Relaxed point defects in BaK7W8O24 (Pm-3m)

Each is one defect in a periodic cell, named by the atoms that it adds and removes. Nearby atoms may have rearranged, and its site needn't be the most stable one. Unless it was free, the lattice is the bulk crystal's, which may come from another functional.

One O vacancy (Ba2K14O47W16), relaxed in r2SCAN:
79
Lattice="7.8783 7.8783 0 7.8783 0 7.8783 -15.7565 -15.7565 -15.7565" pbc="T T T"
K -11.818 -11.818 -15.753
W -13.759 -13.766 -13.766
O -9.856 -11.821 -13.779
O -5.926 -7.861 -13.781
K -11.818 -15.753 -11.818
O -9.856 -13.779 -11.821
K -11.819 -11.819 -11.819
K -7.878 -7.888 -11.81
W -5.891 -9.863 -9.863
O -5.905 -7.871 -9.851
O -3.941 -5.9 -9.859
W -1.988 -5.891 -9.864
O -1.981 -3.943 -9.854
O -7.878 -9.849 -9.849
O -1.974 -7.87 -9.846
O -5.926 -13.781 -7.861
K -7.878 -11.81 -7.888
O -5.905 -9.851 -7.871
O -1.974 -9.846 -7.87
Ba -7.878 -7.878 -7.878
K -3.938 -7.876 -7.876
Ba 0 -7.866 -7.866
O -5.907 -5.907 -7.874
O -1.952 -5.903 -7.861
K -3.938 -3.94 -7.875
O -3.941 -9.859 -5.9
W -1.988 -9.864 -5.891
O -5.907 -7.874 -5.907
O -1.952 -7.861 -5.903
O -3.96 -5.906 -5.906
W -1.997 -5.888 -5.888
O -1.94 -3.956 -5.899
O 1.94 -3.956 -5.899
O 0 -1.958 -5.907
W 1.987 -1.98 -5.89
O -1.94 -5.899 -3.956
O 1.94 -5.899 -3.956
O -1.981 -9.854 -3.943
K -3.938 -7.875 -3.94
K -3.938 -3.941 -3.941
K 0 -3.925 -3.925
O 1.979 -1.976 -3.943
O 1.978 1.977 -3.943
O 0 -5.907 -1.958
W 1.987 -5.89 -1.98
O 1.979 -3.943 -1.976
O 0 -1.972 -1.972
W 1.985 -1.983 -1.983
O 3.939 -1.976 -1.976
W 5.891 -1.985 -1.985
O 1.974 0.008 -1.967
O 5.905 0.007 -1.972
W 1.988 1.987 -1.986
O 3.941 1.978 -1.981
W 5.892 1.988 -1.98
O 5.899 3.935 -1.976
O 1.974 -1.967 0.008
O 5.905 -1.972 0.007
K 3.938 0.002 0.002
O 5.907 1.971 0.004
K 7.878 3.942 0.003
O 1.978 -3.943 1.977
W 1.988 -1.986 1.987
O 3.941 -1.981 1.978
W 5.892 -1.98 1.988
O 5.907 0.004 1.971
O 3.96 1.972 1.972
W 5.894 1.986 1.986
O 7.878 1.969 1.969
W 9.862 1.986 1.986
O 7.878 5.903 1.973
O 5.899 -1.976 3.935
K 7.878 0.003 3.942
K 7.878 3.939 3.939
O 9.859 5.902 3.935
O 7.878 1.973 5.903
O 9.859 3.935 5.902
O 11.818 5.903 5.903
W 13.771 5.895 5.895
